Relaxed structures from a DFT study of the etch step (*NH)2(*O)SiF + HF(g) + NH3(g) → (*NH)(*O)SiF2···*NH2 + NH3(g) (HF adding across the Si-N back bond, with NH3 as the proton's relay; NH in place of two of the site's O neighbours) on α-cristobalite SiO2(101) with 4.9 single silanols per nm²

They can include metastable forms and reference structures, such as a clean host or a free molecule. Learned potentials proposed many of the starting structures, and made any amorphous part.

A slab (F2H21N3O61Si32), relaxed in r2SCAN+rVV10 with the first 40 atoms held:
119
Lattice="12.8567 0 0 -2.0524 12.6918 0 0 0 25" pbc="T T F"
H 7.08 2.814 6
H 3.353 5.987 6
H -0.375 9.16 6
H 8.755 12.333 6
H 1.73 0.184 6.474
H 10.859 3.357 6.474
H 7.132 6.53 6.474
H 3.405 9.703 6.474
O 5.86 1.102 7.332
O 2.133 4.275 7.332
O 11.262 7.448 7.332
O 7.535 10.621 7.332
Si 6.589 2.542 7.355
Si 2.862 5.715 7.355
Si -0.866 8.888 7.355
Si 8.264 12.061 7.355
Si 2.254 0.295 7.843
O 9.267 0.518 7.774
Si 11.383 3.467 7.843
O 5.539 3.691 7.774
Si 7.656 6.64 7.843
O 1.812 6.864 7.774
Si 3.929 9.813 7.843
O 10.941 10.037 7.774
O 0 2.816 7.898
O 9.129 5.989 7.898
O 5.402 9.162 7.898
O 1.675 12.335 7.898
Si 5.232 0.017 8.345
O 2.383 1.84 8.29
Si 1.505 3.19 8.345
O 11.512 5.013 8.29
Si 10.634 6.363 8.345
O 7.785 8.186 8.29
Si 6.907 9.536 8.345
O 4.058 11.358 8.29
O 7.806 2.577 8.414
O 4.078 5.75 8.414
O 0.351 8.923 8.414
O 9.481 12.096 8.414
Si 10.773 11.239 8.843
Si 9.105 1.717 8.856
O 10.408 2.673 8.864
Si 5.378 4.89 8.854
O 6.679 5.848 8.863
Si 1.65 8.066 8.855
O 2.954 9.02 8.865
O -0.774 12.185 8.866
O 1.556 3.881 9.798
O 10.677 7.022 9.815
O 6.923 10.161 9.83
O 5.257 0.601 9.854
O 5.203 4.297 10.348
O 10.488 10.678 10.328
O 8.936 1.144 10.364
O 1.459 7.513 10.363
O 0.275 2.119 11.204
Si 0.932 3.597 11.249
O 9.199 5.363 11.193
Si 4.582 0.389 11.309
Si 10.001 6.765 11.25
O 5.5 8.486 11.28
Si 6.263 9.913 11.277
O 1.689 11.679 11.253
O 3.555 1.612 11.611
O -0.156 4.738 11.603
O 8.995 7.976 11.598
O 5.229 11.113 11.602
Si 11.051 10.821 11.832
Si 9.525 1.376 11.859
Si 5.707 4.49 11.878
Si 1.934 7.687 11.902
O -0.363 10.104 11.899
O 11.028 0.805 12.044
O 7.191 3.894 12.1
O 3.408 7.08 12.123
O 9.627 2.962 12.185
Si 12.576 1.099 12.335
Si 8.733 4.297 12.328
O 5.79 6.056 12.255
O 2.018 9.247 12.343
Si 1.124 10.587 12.303
O -1.56 12.368 12.254
O 2.092 3.676 12.367
O 11.158 6.746 12.382
Si 4.957 7.432 12.395
O 7.431 9.947 12.397
N 5.745 0.385 12.549
Si -0.383 5.876 12.737
Si 3.365 2.754 12.757
O 4.69 3.68 12.842
O 0.89 6.867 12.831
Si 8.751 9.085 12.752
O 10.017 10.093 12.842
Si 5.132 12.228 12.773
N 8.565 0.504 12.955
H 5.506 0.909 13.394
H 9.055 0.313 13.82
O -0.057 1.77 13.805
O 8.954 4.979 13.795
O 1.131 11.221 13.816
O 5.122 8.056 13.883
H 0.843 12.14 13.884
H 0.86 1.797 14.123
H 9.862 4.946 14.127
O 2.975 2.052 14.163
O -0.739 5.161 14.16
H 6.024 8.212 14.188
O 8.429 8.355 14.171
F 5.079 11.444 14.176
H -0.344 4.299 14.325
H 8.729 7.444 14.275
H 3.725 1.684 14.72
F 4.952 1.025 15.306
H 2.27 10.961 15.342
H 2.938 12.545 15.707
H 3.866 11.012 15.754
N 2.95 11.388 15.977
H 2.71 11.189 16.939

A slab (F2H21N3O61Si32), relaxed in r2SCAN+rVV10 with the first 40 atoms held:
119
Lattice="12.8567 0 0 -2.0524 12.6918 0 0 0 25" pbc="T T F"
H 7.08 2.814 6
H 3.353 5.987 6
H -0.375 9.16 6
H 8.755 12.333 6
H 1.73 0.184 6.474
H 10.859 3.357 6.474
H 7.132 6.53 6.474
H 3.405 9.703 6.474
O 5.86 1.102 7.332
O 2.133 4.275 7.332
O 11.262 7.448 7.332
O 7.535 10.621 7.332
Si 6.589 2.542 7.355
Si 2.862 5.715 7.355
Si -0.866 8.888 7.355
Si 8.264 12.061 7.355
Si 2.254 0.295 7.843
O 9.267 0.518 7.774
Si 11.383 3.467 7.843
O 5.539 3.691 7.774
Si 7.656 6.64 7.843
O 1.812 6.864 7.774
Si 3.929 9.813 7.843
O 10.941 10.037 7.774
O 0 2.816 7.898
O 9.129 5.989 7.898
O 5.402 9.162 7.898
O 1.675 12.335 7.898
Si 5.232 0.017 8.345
O 2.383 1.84 8.29
Si 1.505 3.19 8.345
O 11.512 5.013 8.29
Si 10.634 6.363 8.345
O 7.785 8.186 8.29
Si 6.907 9.536 8.345
O 4.058 11.358 8.29
O 7.806 2.577 8.414
O 4.078 5.75 8.414
O 0.351 8.923 8.414
O 9.481 12.096 8.414
Si 5.377 4.893 8.844
Si 10.778 11.239 8.85
Si 9.102 1.714 8.854
O 10.405 2.673 8.864
O 6.681 5.847 8.865
Si 1.651 8.063 8.855
O 2.952 9.021 8.865
O -0.773 12.192 8.866
O 5.205 0.643 9.829
O 1.577 3.889 9.795
O 10.68 7.002 9.824
O 6.911 10.178 9.829
O 8.909 1.12 10.347
O 5.192 4.297 10.334
O 10.571 10.675 10.348
O 1.475 7.484 10.356
O 0.307 2.169 11.246
Si 4.634 0.454 11.331
Si 0.979 3.635 11.26
O 9.262 5.389 11.329
Si 10.062 6.787 11.291
O 5.569 8.516 11.333
Si 6.321 9.947 11.312
O 1.87 11.695 11.422
O 3.563 1.645 11.627
O -0.104 4.778 11.613
O 9.064 8.004 11.628
O 5.301 11.142 11.701
O 11.062 0.747 11.84
Si 9.563 1.35 11.816
Si 5.781 4.494 11.827
Si 2.015 7.647 11.877
Si -1.709 10.849 11.85
O 7.243 3.818 11.97
O 3.493 7.023 12.044
O -0.247 10.173 11.956
O 9.704 2.934 12.151
O 5.902 6.052 12.21
Si 12.563 1.094 12.296
Si 8.767 4.237 12.347
O 2.117 9.202 12.303
O -1.518 12.403 12.26
O 2.16 3.729 12.363
O 11.249 6.798 12.392
Si 5.025 7.405 12.385
O 7.529 9.996 12.385
Si 1.26 10.567 12.401
N 5.891 0.617 12.462
H 6.151 1.589 12.613
Si 3.434 2.812 12.746
O 4.789 3.69 12.831
Si -0.309 5.904 12.763
Si 8.834 9.129 12.769
Si 5.177 12.317 12.806
O 0.997 6.848 12.855
O 10.125 10.103 12.86
N 8.615 0.576 12.985
O -0.12 1.674 13.811
H 8.677 1.032 13.895
O 8.922 4.817 13.861
O 5.125 7.956 13.904
O 1.329 11.183 13.906
H -0.377 2.586 13.987
O 3.255 2.201 14.248
O -0.583 5.164 14.189
H 5.998 8.191 14.237
O 8.49 8.423 14.195
F 4.919 11.633 14.231
H 2.438 1.716 14.411
H 11.339 5.107 14.422
H 8.847 7.544 14.355
H 8.543 4.169 14.499
H 1.273 10.56 14.632
F 7.865 2.667 14.976
H 4.982 1.819 15.155
H 6.878 2.147 15.269
H 5.957 0.515 15.352
N 5.842 1.494 15.605
H 5.713 1.549 16.609

A slab (F2H21N3O61Si32), relaxed in r2SCAN+rVV10 with the first 40 atoms held:
119
Lattice="12.8567 0 0 -2.0524 12.6918 0 0 0 25" pbc="T T F"
H 7.08 2.814 6
H 3.353 5.987 6
H -0.375 9.16 6
H 8.755 12.333 6
H 1.73 0.184 6.474
H 10.859 3.357 6.474
H 7.132 6.53 6.474
H 3.405 9.703 6.474
O 5.86 1.102 7.332
O 2.133 4.275 7.332
O 11.262 7.448 7.332
O 7.535 10.621 7.332
Si 6.589 2.542 7.355
Si 2.862 5.715 7.355
Si -0.866 8.888 7.355
Si 8.264 12.061 7.355
Si 2.254 0.295 7.843
O 9.267 0.518 7.774
Si 11.383 3.467 7.843
O 5.539 3.691 7.774
Si 7.656 6.64 7.843
O 1.812 6.864 7.774
Si 3.929 9.813 7.843
O 10.941 10.037 7.774
O 0 2.816 7.898
O 9.129 5.989 7.898
O 5.402 9.162 7.898
O 1.675 12.335 7.898
Si 5.232 0.017 8.345
O 2.383 1.84 8.29
Si 1.505 3.19 8.345
O 11.512 5.013 8.29
Si 10.634 6.363 8.345
O 7.785 8.186 8.29
Si 6.907 9.536 8.345
O 4.058 11.358 8.29
O 7.806 2.577 8.414
O 4.078 5.75 8.414
O 0.351 8.923 8.414
O 9.481 12.096 8.414
Si 5.38 4.895 8.842
Si 10.777 11.238 8.849
Si 9.099 1.713 8.852
O 10.406 2.669 8.865
O 6.681 5.851 8.866
Si 1.65 8.066 8.851
O 2.955 9.017 8.863
O -0.777 12.194 8.863
O 5.257 0.62 9.85
O 1.555 3.847 9.818
O 10.647 7.013 9.823
O 6.948 10.171 9.821
O 8.868 1.118 10.335
O 5.206 4.317 10.341
O 1.456 7.489 10.349
O 10.565 10.666 10.343
O 1.69 11.677 11.198
Si 4.567 0.387 11.298
O 0.189 2.185 11.283
Si 0.93 3.619 11.281
O 9.248 5.374 11.298
Si 10.018 6.799 11.29
O 5.465 8.551 11.27
Si 6.283 9.951 11.265
O 3.567 1.639 11.601
O -0.105 4.807 11.618
O 9.003 7.999 11.644
O 5.282 11.183 11.564
Si 9.454 1.328 11.831
O 10.946 0.694 11.869
Si 5.731 4.533 11.851
Si 1.965 7.703 11.872
Si 11.082 10.851 11.864
O -0.328 10.166 12.047
O 7.194 3.896 12.088
O 3.435 7.065 12.077
O 9.621 2.912 12.165
O 2.089 9.27 12.246
Si 12.443 1.086 12.295
O 5.832 6.096 12.25
Si 1.193 10.62 12.329
O -1.601 12.415 12.254
O 2.097 3.656 12.402
Si 8.747 4.255 12.351
O 11.206 6.81 12.386
Si 4.974 7.46 12.363
O 7.431 9.95 12.395
N 5.66 0.318 12.6
Si 3.41 2.776 12.746
O 4.697 3.76 12.828
Si -0.343 5.94 12.755
O 0.936 6.924 12.849
Si 8.768 9.128 12.794
Si 5.095 12.212 12.801
O 10.031 10.131 12.853
N 8.461 0.576 12.975
H 5.593 1.055 13.303
H 8.345 1.102 13.841
O 12.548 1.776 13.778
O 1.281 11.296 13.805
O 8.874 4.807 13.881
O 5.262 8.014 13.869
H 2.125 11.721 14.001
H 4.983 8.909 14.091
F 4.991 11.297 14.114
O 3.328 2.122 14.227
H 9.753 5.072 14.184
O -0.698 5.223 14.174
H 2.74 1.372 14.35
H -0.29 4.367 14.341
O 8.582 8.472 14.261
H 12.272 1.24 14.525
H 7.696 8.146 14.451
F 6.726 1.581 14.947
H 5.533 4.245 14.944
H 7.165 4.48 15.047
H 6.57 2.599 15.182
N 6.377 3.957 15.426
H 6.278 4.185 16.407

A slab (F2H18N2O61Si32), relaxed in r2SCAN+rVV10 with the first 40 atoms held:
115
Lattice="12.8567 0 0 -2.0524 12.6918 0 0 0 25" pbc="T T F"
H 7.08 2.814 6
H 3.353 5.987 6
H -0.375 9.16 6
H 8.755 12.333 6
H 1.73 0.184 6.474
H 10.859 3.357 6.474
H 7.132 6.53 6.474
H 3.405 9.703 6.474
O 5.86 1.102 7.332
O 2.133 4.275 7.332
O 11.262 7.448 7.332
O 7.535 10.621 7.332
Si 6.589 2.542 7.355
Si 2.862 5.715 7.355
Si -0.866 8.888 7.355
Si 8.264 12.061 7.355
Si 2.254 0.295 7.843
O 9.267 0.518 7.774
Si 11.383 3.467 7.843
O 5.539 3.691 7.774
Si 7.656 6.64 7.843
O 1.812 6.864 7.774
Si 3.929 9.813 7.843
O 10.941 10.037 7.774
O 0 2.816 7.898
O 9.129 5.989 7.898
O 5.402 9.162 7.898
O 1.675 12.335 7.898
Si 5.232 0.017 8.345
O 2.383 1.84 8.29
Si 1.505 3.19 8.345
O 11.512 5.013 8.29
Si 10.634 6.363 8.345
O 7.785 8.186 8.29
Si 6.907 9.536 8.345
O 4.058 11.358 8.29
O 7.806 2.577 8.414
O 4.078 5.75 8.414
O 0.351 8.923 8.414
O 9.481 12.096 8.414
Si 9.103 1.719 8.842
Si 1.645 8.062 8.85
Si 10.776 11.237 8.847
O 10.408 2.67 8.869
Si 5.377 4.894 8.854
O 6.682 5.846 8.864
O 2.952 9.015 8.866
O -0.773 12.188 8.864
O 5.27 0.623 9.844
O 1.57 3.877 9.799
O 10.675 7.009 9.821
O 6.953 10.15 9.839
O 8.906 1.134 10.346
O 1.404 7.461 10.326
O 10.526 10.674 10.336
O 5.2 4.332 10.361
O 0.279 2.09 11.161
Si 0.946 3.562 11.243
O 9.228 5.361 11.24
Si 4.676 0.39 11.335
Si 10.055 6.755 11.283
O 5.58 8.516 11.348
Si 6.407 9.912 11.338
O 1.938 11.621 11.372
O 3.593 1.58 11.588
O -0.164 4.666 11.618
O 9.063 7.955 11.674
Si 9.55 1.393 11.794
Si 1.958 7.593 11.84
O -0.227 10.187 11.823
Si -1.696 10.827 11.816
O 5.514 11.177 11.759
O 11.017 0.752 11.942
Si 5.704 4.506 11.891
O 3.458 7.002 11.907
O 7.183 3.86 12.081
O 9.611 2.952 12.17
O -1.538 12.381 12.237
Si 12.564 1.076 12.284
Si 8.72 4.296 12.343
O 5.814 6.054 12.331
O 2.047 9.127 12.312
O 2.112 3.63 12.361
O 11.238 6.717 12.38
Si 4.948 7.423 12.371
O 7.602 9.924 12.426
Si 1.255 10.532 12.366
N 5.872 0.537 12.562
H 6.272 1.469 12.581
Si 3.387 2.709 12.731
O 4.704 3.65 12.837
Si -0.336 5.812 12.755
O 0.984 6.741 12.813
Si 8.919 9.081 12.834
O 10.2 10.061 12.858
N 8.598 0.579 13.044
Si 4.881 11.963 13.033
F 3.735 10.815 13.378
H 7.187 12.631 13.513
H 8.364 1.255 13.77
O -0.165 1.777 13.752
O 8.855 4.871 13.849
O 5.028 7.995 13.887
O 1.104 11.129 13.874
H 4.597 8.843 14.047
H 0.714 1.723 14.154
O 2.989 2.014 14.151
O -0.696 5.118 14.18
H 9.736 5.097 14.174
H 3.4 1.167 14.349
H -0.385 4.218 14.321
O 8.792 8.456 14.315
H 1.919 11.065 14.381
H 8.003 7.949 14.525
F 5.434 11.806 14.547
